Relaxed surfaces of AsTeCl (P3c1)

Miller indices refer to the conventional cell with roughly a = 10.3 Å, c = 13.0 Å. A slab's termination, or an adsorbate's site, needn't be the most stable one. Unless it was free, the lattice is the bulk crystal's, which may come from another functional.

A (0001) slab (14 As, 14 Cl and 14 Te atoms), relaxed in r2SCAN+rVV10 with the first 14 atoms held:
42
Lattice="10.2599 0 0 -5.1299 8.8853 0 0 0 24.0289" pbc="T T F"
Cl 0 0 10.394
Cl 3.726 1.255 10.419
Cl 7.31 2.599 10.419
Cl 0.656 3.748 10.355
Cl 4.354 5.031 10.419
Cl -2.212 6.443 10.355
Cl 1.556 7.579 10.355
Te 2.203 0.4 13.61
Te 8.812 1.708 13.61
Te 4.374 6.778 13.61
Te 5.13 2.962 13.65
Te 1.501 4.246 13.663
Te -2.204 5.462 13.663
Te 0.703 8.063 13.663
Te 8.052 0.408 7.198
Te 1.457 1.707 7.198
Te -1.49 4.228 7.221
Te 2.214 5.481 7.221
Te 5.88 6.769 7.198
Te -0.723 8.062 7.221
Te 5.13 2.962 7.252
As -0.712 2.119 8.82
As 0 5.924 8.779
As 3.651 7.209 8.82
As -2.939 8.443 8.82
As 5.871 0.858 8.85
As 2.937 3.371 8.85
As 6.581 4.656 8.85
As 0.746 2.105 15.235
As -3.68 7.187 15.235
As 2.934 8.478 15.235
As 4.386 0.849 15.263
As 7.332 3.374 15.263
As 3.672 4.662 15.263
As 0 5.924 15.283
Cl 0 0 16.784
Cl 6.575 1.233 16.805
Cl 2.91 2.574 16.805
Cl -0.705 3.801 16.799
Cl 5.904 5.078 16.805
Cl 2.191 6.374 16.799
Cl -1.486 7.596 16.799

A (11-20) slab (42 As, 42 Cl and 42 Te atoms), relaxed in r2SCAN+rVV10 with the first 48 atoms held:
126
Lattice="12.9601 0 0 0 17.7706 0 0 0 29.6498" pbc="T T F"
Cl 1.633 0 12.26
Cl 8.113 0 12.26
Te 4.89 5.924 12.26
Te 11.37 5.924 12.26
As 0.001 11.847 12.26
As 6.481 11.847 12.26
Cl 8.074 14.023 12.916
Te 4.849 2.108 13.016
Cl 1.658 3.854 13.036
As 6.497 8.024 13.01
Te 11.382 9.708 12.962
As 12.946 15.662 12.987
As 12.946 1.684 13.723
As 6.497 4.224 13.704
Cl 1.658 7.63 13.664
Te 4.849 16.062 13.708
Cl 8.074 10.191 13.816
Te 11.382 13.525 13.761
As 6.466 0.425 14.45
Cl 8.138 6.287 14.44
As 0.017 5.523 14.454
Cl 1.594 11.327 14.472
Te 4.902 12.308 14.464
Te 11.329 17.371 14.463
Cl 8.074 2.442 15.178
Te 11.382 3.423 15.186
Te 4.849 8.486 15.187
As 12.946 9.31 15.2
As 6.497 14.408 15.196
Cl 1.658 15.172 15.21
Cl 1.594 1.306 15.834
Te 4.902 4.64 15.889
Te 11.329 7.177 15.942
As 6.466 10.57 15.927
As 0.017 13.109 15.946
Cl 8.138 16.515 15.985
Te 11.329 10.993 16.634
Cl 8.138 12.739 16.614
As 0.017 16.909 16.64
Te 4.902 0.823 16.687
Cl 1.594 5.137 16.734
As 6.466 6.776 16.663
As 0.001 2.962 17.39
As 6.481 2.962 17.39
Cl 1.633 8.885 17.39
Cl 8.113 8.885 17.39
Te 4.89 14.809 17.39
Te 11.37 14.809 17.39
Cl 1.706 9.061 6.695
As 6.466 3.234 7.083
Cl 7.694 5.061 7.178
As 12.197 5.688 7.155
Te 4.321 14.641 7.229
Cl 1.28 12.31 7.266
Cl 1.341 5.278 7.548
Te 11.686 1.538 7.821
Cl 7.955 1.818 7.836
Te 4.692 10.986 7.794
As 5.548 16.856 7.813
As 0.451 10.371 8.035
Cl 1.287 16.918 8.119
Cl 7.552 16.123 8.4
As 6.039 13.091 8.525
Te 4.591 7.25 8.663
Te 11.017 4.018 8.874
Te 11.665 7.607 8.882
Te 4.864 3.405 9.216
As 6.121 9.352 9.252
As 12.596 14.364 9.287
Cl 1.78 2.328 9.668
Cl 1.694 10.113 9.842
As 0.161 0.579 9.858
As 6.345 5.75 10.006
Cl 7.902 11.442 10.043
Te 11.409 12.147 10.11
Te 4.57 17.329 10.249
Cl 1.508 14.193 10.459
Cl 8.034 7.436 10.677
As 6.378 1.731 10.824
As 0.311 7.021 10.833
Te 11.32 16.086 10.846
As 12.912 4.265 10.865
Te 4.826 13.502 10.888
Cl 8.029 3.628 11.383
Te 11.292 1.896 11.625
Te 4.855 9.739 11.614
As 6.387 15.692 11.563
Te 11.335 0.854 18.036
Te 4.812 10.781 18.025
As 12.867 6.807 18.087
Cl 1.549 12.514 18.266
Te 11.307 4.617 18.761
Te 4.84 7.201 18.804
As 12.858 10.616 18.826
As 6.432 13.15 18.785
As 6.791 15.906 18.817
Cl 1.554 16.321 18.973
Cl 7.988 5.308 19.191
Te 11.05 8.443 19.401
Te 4.928 3.262 19.54
Cl 1.422 2.557 19.607
As 12.825 14.635 19.644
Cl 8.174 1.227 19.808
As 6.641 9.465 19.792
Cl 8.26 11.213 19.982
As 12.601 0.466 20.398
As 6.116 5.479 20.363
Te 11.344 12.291 20.434
Te 4.537 12.904 20.776
Te 5.185 16.492 20.768
Te 11.071 16.135 20.987
As 12.519 4.205 21.124
Cl 1.072 7.238 21.249
Cl 7.767 8.033 21.531
As 6.931 1.486 21.615
As 12.028 7.97 21.837
Te 5.206 10.424 21.828
Cl 1.475 10.703 21.814
Te 11.172 2.101 21.856
Cl 7.821 14.163 22.102
Cl 7.76 3.425 22.384
Te 10.801 5.756 22.42
Cl 1.214 13.947 22.471
As 5.717 14.573 22.495
As 12.946 12.119 22.566
Cl 8.186 0.175 22.955

A (01-12) slab (28 As, 28 Cl and 28 Te atoms), relaxed in r2SCAN+rVV10 with the first 36 atoms held:
84
Lattice="10.2599 0 0 0 21.9945 0 0 0 27.1216" pbc="T T F"
Cl 2.18 2.238 11.574
Cl 2.95 13.235 11.574
As 3.686 10.602 11.685
As 1.444 21.599 11.685
Te 4.374 7.921 11.769
Te 0.756 18.918 11.769
Cl 8.855 3.323 12.366
Cl 6.534 14.321 12.366
As 8.066 0.654 12.45
Te 8.056 9.015 12.502
As 7.324 11.651 12.45
Te 7.334 20.012 12.502
Cl 5.13 4.323 13.126
Cl 0 15.32 13.126
As 4.403 1.648 13.214
Te 1.501 9.998 13.219
As 0.727 12.646 13.214
Te 3.629 20.995 13.219
As 0.75 2.674 13.924
Cl 1.556 5.355 13.927
As 4.38 13.672 13.924
Cl 3.574 16.352 13.927
Te 0 0.031 13.985
Te 5.13 11.028 13.985
Cl 8.048 6.273 14.596
Cl 7.342 17.27 14.596
As 7.32 3.696 14.706
As 8.07 14.693 14.706
Te 6.578 1.02 14.756
Te 8.812 12.017 14.756
As 3.667 4.713 15.449
Cl 4.354 7.452 15.376
As 1.463 15.711 15.449
Cl 0.776 18.449 15.376
Te 2.927 2.077 15.527
Te 2.203 13.074 15.527
Cl 1.8 7.113 6.878
Cl 3.33 18.11 6.878
Cl 4.914 8.138 7.534
Cl 0.216 19.135 7.534
Cl 8.871 8.299 8.193
Cl 6.519 19.296 8.193
As 3.026 7.665 8.634
As 2.103 18.662 8.634
Cl 2.354 9.78 8.829
Cl 2.776 20.777 8.829
As 9.257 6.269 8.966
As 6.133 17.266 8.966
Cl 9.61 0.29 10.279
Te 7.035 5.821 10.297
As 6.49 8.351 10.339
Cl 5.78 11.287 10.279
Te 8.355 16.818 10.297
As 8.9 19.348 10.339
Te 0.642 6.884 10.951
Te 4.487 17.881 10.951
Cl 5.876 1.35 11.054
As 10.256 9.434 11.058
Cl 9.514 12.347 11.054
As 5.134 20.431 11.058
As 10.21 5.751 16.103
As 5.18 16.748 16.103
Te 9.541 3.163 16.22
Te 5.849 14.16 16.22
Cl 0.291 9.029 16.591
Cl 4.839 20.026 16.591
Cl 7.04 9.414 16.719
Cl 8.35 20.411 16.719
As 6.443 7.094 16.91
As 8.947 18.092 16.91
Te 5.888 4.151 16.977
Te 9.502 15.149 16.977
Te 2.167 5.185 17.712
Te 2.963 16.182 17.712
As 2.965 7.76 17.934
As 2.165 18.757 17.934
Te 8.731 6.312 18.386
Te 6.659 17.309 18.386
As 9.633 8.818 18.595
As 5.757 19.815 18.595
Te 5.138 7.325 19.255
Te 10.252 18.323 19.255
Te 1.526 8.387 20.037
Te 3.603 19.384 20.037

A (10-13) slab (42 As, 42 Cl and 42 Te atoms), relaxed in r2SCAN+rVV10 with the first 74 atoms held:
126
Lattice="10.2599 0 0 5.1299 29.6396 0 0 0 29.8543" pbc="T T F"
Te 10.962 17.895 11.597
Cl 3.726 10.354 11.656
As 5.857 21.215 11.722
Te 10.26 2.478 11.874
Cl 11.035 24.574 11.948
As 5.13 5.837 12.01
Te 4.374 16.716 12.111
Cl 10.26 9.214 12.182
As 9.51 20.107 12.295
Te 6.578 1.333 12.385
Cl 4.474 23.392 12.451
As 1.444 4.709 12.576
Cl 6.686 8.023 12.718
Te 8.056 15.556 12.734
As 13.2 18.937 12.83
Te 2.927 0.156 12.958
Cl 8.08 22.387 13.011
As 8.066 3.541 13.144
Cl 2.918 7.001 13.215
Te 11.761 14.462 13.266
As 6.593 17.804 13.38
Te 14.687 28.719 13.539
Cl 11.664 21.179 13.599
As 4.403 2.4 13.664
Te 5.13 13.302 13.816
Cl 9.484 5.759 13.89
As 10.26 16.661 13.952
Cl 5.13 20.039 14.125
Te 11.015 27.54 14.054
As 0.75 1.292 14.237
Te 8.812 12.157 14.328
Cl 5.786 4.577 14.394
As 3.686 15.533 14.518
Cl 8.704 18.847 14.661
Te 7.334 26.381 14.676
As 7.32 0.121 14.772
Te 2.203 10.98 14.9
Cl 2.18 3.572 14.954
As 7.324 14.365 15.086
Cl 12.472 17.826 15.158
Te 13.889 25.286 15.208
As 8.797 28.628 15.323
Cl 8.855 2.363 15.541
Te 5.832 9.904 15.482
As 10.987 13.224 15.607
Cl 5.906 16.584 15.833
Te 10.26 24.126 15.759
As 5.13 27.486 15.895
Te 9.504 8.725 15.997
Cl 5.13 1.223 16.067
As 4.38 12.116 16.18
Cl 9.604 15.402 16.336
Te 6.578 22.981 16.271
As 11.704 26.358 16.461
Cl 1.556 0.032 16.604
Te 2.926 7.565 16.619
As 8.07 10.946 16.715
Te 13.187 21.804 16.843
Cl 2.95 14.396 16.897
As 8.066 25.189 17.029
Cl 13.178 28.65 17.1
Te 6.631 6.471 17.151
As 11.723 9.813 17.266
Te 9.557 20.728 17.424
Cl 6.534 13.188 17.484
As 4.403 24.049 17.55
Te 10.26 5.311 17.701
As 5.13 8.671 17.838
Cl 9.484 27.408 17.775
Te 5.886 19.55 17.939
Cl 10.26 12.048 18.01
As 11.01 22.94 18.122
Te 3.682 4.166 18.213
Cl 5.786 26.226 18.279
Te 12.302 26.927 6.974
Te 5.921 25.873 7.63
As 14.569 27.963 7.779
Te 9.651 24.747 8.325
Te 13.262 23.58 8.921
As 8.296 27.65 9.1
Te 8.227 8.216 9.178
Cl 7.097 29.56 9.198
As 11.811 25.821 9.287
Te 6.692 22.563 9.386
Te 4.484 7.286 9.814
As 5.208 24.689 9.908
Te 10.28 21.414 10.027
Cl 14.217 27.997 9.958
Cl 10.18 28.515 9.998
Te 11.152 5.965 10.194
Te 3.67 20.193 10.453
As 6.289 9.056 10.704
Te 7.334 4.778 10.804
As 8.981 23.63 10.756
Te 7.34 19.015 10.99
Cl 7.596 26.724 10.994
Te 3.65 3.677 11.305
As 9.03 6.967 11.384
As 2.365 8.338 11.393
As 12.543 22.382 11.374
Cl 3.741 11.037 18.437
Te 12.455 18.408 18.636
As 8.91 7.424 18.668
As 7.249 21.742 18.688
Cl 12.403 25.282 18.701
As 2.157 6.194 18.803
Cl 7.291 9.97 18.938
Te 8.709 17.229 19.203
Cl 8.751 24.187 19.241
As 5.801 5.185 19.351
As 3.781 20.49 19.354
Cl 10.972 8.711 19.588
Te 5.137 15.986 19.58
As 10.197 19.687 19.838
Cl 5.217 22.933 19.836
Te 11.785 14.84 20.185
Cl 4.901 6.882 20.427
Cl 11.508 21.671 20.521
As 6.527 18.025 20.594
Cl 8.392 6.544 20.719
As 2.996 16.911 20.721
Cl 8.096 20.727 20.956
As 9.651 15.897 21.312
Cl 4.272 19.653 21.536
Cl 10.563 17.57 22.412
Cl 6.998 17.148 22.637
